Relaxed structures: P63/mmc Ti2AlN(0001) on P63/mmc Ru(10-11)

7 cells of Ti2AlN(0001) on 4 of Ru(10-11), with [1-100] along [2-1-1-3]; the film is strained by +0.9% and −3.0% in the plane and +0.7% along its normal. The learned potential PET-MAD placed the film on the substrate, for up to three pairs of terminations. DFT then relaxed up to 6 Å on each side of the interface, with the rest of the substrate held and the rest of the film rigid, and the same atoms of each slab alone.

The interface (14 Al, 14 N, 48 Ru and 28 Ti atoms), relaxed in r2SCAN+rVV10:
104
Lattice="1.3496 4.8653 0 -9.4471 4.8653 0 0 0 38.4" pbc="T T F"
Ru -8.099 4.692 7.274
Ru -5.4 4.692 7.274
Ru -2.7 4.692 7.274
Ru -0.001 4.692 7.274
Ru -4.049 2.472 7.558
Ru -1.35 2.472 7.558
Ru -8.098 7.337 7.558
Ru -5.398 7.337 7.558
Ru -0.002 0.918 9.23
Ru -6.75 5.783 9.23
Ru -4.051 5.783 9.23
Ru -1.352 5.783 9.23
Ru -5.399 3.544 9.534
Ru -2.7 3.544 9.534
Ru 0 3.544 9.534
Ru -6.748 8.409 9.534
Ru -1.35 2.057 11.283
Ru -8.098 6.922 11.283
Ru -5.399 6.922 11.283
Ru -2.7 6.922 11.283
Ru -6.748 4.677 11.62
Ru -4.049 4.677 11.62
Ru -1.35 4.677 11.62
Ru -8.098 9.542 11.62
Ru -5.396 3.194 13.323
Ru -2.693 3.18 13.324
Ru 0.005 3.179 13.325
Ru -6.745 8.053 13.33
Ru -1.342 0.928 13.653
Ru -8.087 5.806 13.659
Ru -5.385 5.806 13.659
Ru -2.69 5.798 13.655
Ru -6.737 4.323 15.349
Ru -8.077 9.199 15.348
Ru -4.049 4.31 15.367
Ru -1.332 4.322 15.365
Ru -2.701 2.042 15.71
Ru -6.735 6.92 15.738
Ru -4.051 6.91 15.702
Ru 0.006 2.045 15.751
Ru -2.708 5.394 17.43
Ru -8.05 5.436 17.47
Ru -5.365 5.433 17.462
Ru -0.003 5.41 17.464
Ru -4.054 3.111 17.694
Ru -1.39 3.184 17.688
Ru -5.38 8.043 17.678
Ru -8.106 8.086 17.698
Ti -9.036 5.327 19.742
Ti -1.127 6.094 19.674
Ti -4.013 6.728 19.703
Ti -6.894 7.378 19.744
Ti -0.303 3.295 19.824
Ti -3.223 3.983 19.799
Ti -6.14 4.603 19.764
N -7.824 4.161 20.936
N -5.676 6.249 20.947
N -2.011 2.809 20.975
N -4.91 3.482 20.959
N 0.089 4.908 20.965
N -2.787 5.605 20.954
N -8.57 6.946 20.971
Ti -0.804 1.642 22.128
Ti -3.688 2.339 22.117
Ti -1.563 4.442 22.125
Ti -4.46 5.116 22.123
Ti -7.353 5.791 22.125
Ti -5.23 7.882 22.117
Ti -8.119 8.585 22.132
Al -0.318 3.272 24.366
Al -3.21 3.967 24.366
Al -6.102 4.662 24.366
Al -8.994 5.357 24.366
Al -1.089 6.052 24.366
Al -3.981 6.747 24.366
Al -6.873 7.442 24.366
Ti -0.781 1.648 26.58
Ti -3.673 2.343 26.58
Ti -1.552 4.428 26.58
Ti -4.444 5.123 26.58
Ti -7.336 5.818 26.58
Ti -5.215 7.904 26.58
Ti -8.107 8.599 26.58
N -2.007 2.806 27.756
N -4.899 3.501 27.756
N -7.791 4.196 27.756
N 0.113 4.891 27.756
N -2.779 5.586 27.756
N -5.671 6.281 27.756
N -8.563 6.976 27.756
Ti -0.342 3.266 28.934
Ti -3.234 3.961 28.934
Ti -6.126 4.656 28.934
Ti -9.018 5.351 28.934
Ti -1.114 6.046 28.934
Ti -4.006 6.741 28.934
Ti -6.897 7.436 28.934
Al -0.812 1.637 31.17
Al -3.704 2.333 31.17
Al -1.584 4.418 31.17
Al -4.476 5.113 31.17
Al -7.367 5.808 31.17
Al -5.247 7.893 31.17
Al -8.139 8.588 31.17

The strained slab of P63/mmc Ti2AlN(0001) alone (14 Al, 14 N and 28 Ti atoms), relaxed in r2SCAN+rVV10:
56
Lattice="1.3496 4.8653 0 -9.4471 4.8653 0 0 0 25.6" pbc="T T F"
Ti -0.354 3.25 7.113
Ti -3.246 3.945 7.113
Ti -6.138 4.641 7.113
Ti -9.03 5.335 7.113
Ti -1.125 6.03 7.113
Ti -4.017 6.726 7.113
Ti -6.909 7.421 7.113
N -2.022 2.788 8.26
N -4.914 3.483 8.26
N -7.806 4.178 8.26
N 0.099 4.873 8.26
N -2.793 5.568 8.26
N -5.685 6.263 8.26
N -8.577 6.958 8.26
Ti -0.799 1.629 9.433
Ti -3.691 2.324 9.433
Ti -1.57 4.409 9.433
Ti -4.462 5.104 9.433
Ti -7.354 5.8 9.433
Ti -5.233 7.885 9.433
Ti -8.125 8.58 9.433
Al -0.324 3.259 11.683
Al -3.216 3.954 11.683
Al -6.108 4.649 11.683
Al -9 5.344 11.683
Al -1.095 6.039 11.683
Al -3.987 6.734 11.683
Al -6.879 7.429 11.683
Ti -0.787 1.635 13.897
Ti -3.679 2.33 13.897
Ti -1.558 4.415 13.897
Ti -4.45 5.111 13.897
Ti -7.342 5.806 13.897
Ti -5.221 7.891 13.897
Ti -8.113 8.586 13.897
N -2.014 2.793 15.072
N -4.905 3.488 15.072
N -7.797 4.183 15.072
N 0.107 4.878 15.072
N -2.785 5.573 15.072
N -5.677 6.268 15.072
N -8.569 6.963 15.072
Ti -0.348 3.253 16.25
Ti -3.24 3.948 16.25
Ti -6.132 4.643 16.25
Ti -9.024 5.338 16.25
Ti -1.12 6.033 16.25
Ti -4.011 6.728 16.25
Ti -6.904 7.423 16.25
Al -0.818 1.624 18.486
Al -3.71 2.32 18.486
Al -1.59 4.405 18.486
Al -4.482 5.1 18.486
Al -7.373 5.795 18.486
Al -5.253 7.88 18.486
Al -8.145 8.575 18.486
